Relaxed crystal structures

SnGeS4 (I-42m), relaxed in r2SCAN+rVV10:
{"group": "I-42m", "cell": {"a": 5.102, "c": 11.25}, "sites": [["Sn", "2a", 0, 0, 0], ["Ge", "2b", 0, 0, 0.5], ["S", "8i", 0.2329, 0.2329, 0.37]]}

Sn3GeSe8 (P-3m1), relaxed in r2SCAN+rVV10:
{"group": "P-3m1", "cell": {"a": 7.547, "c": 6.205}, "sites": [["Ge", "1a", 0, 0, 0], ["Sn", "3e", 0.5, 0, 0], ["Se", "6i", 0.1601, 0.8399, 0.2482], ["Se", "2d", "1/3", "2/3", 0.743]]}

SnSe2 (R-3m), relaxed in r2SCAN+rVV10:
{"group": "R-3m", "cell": {"a": 3.826, "c": 37.602}, "sites": [["Sn", "6c", 0, 0, 0.0825], ["Se", "6c", 0, 0, 0.209], ["Se", "6c", 0, 0, 0.3739]]}

SnSiSe4 (I-42m), relaxed in r2SCAN+rVV10:
{"group": "I-42m", "cell": {"a": 5.283, "c": 11.746}, "sites": [["Sn", "2a", 0, 0, 0], ["Si", "2b", 0, 0, 0.5], ["Se", "8i", 0.2264, 0.2264, 0.3691]]}
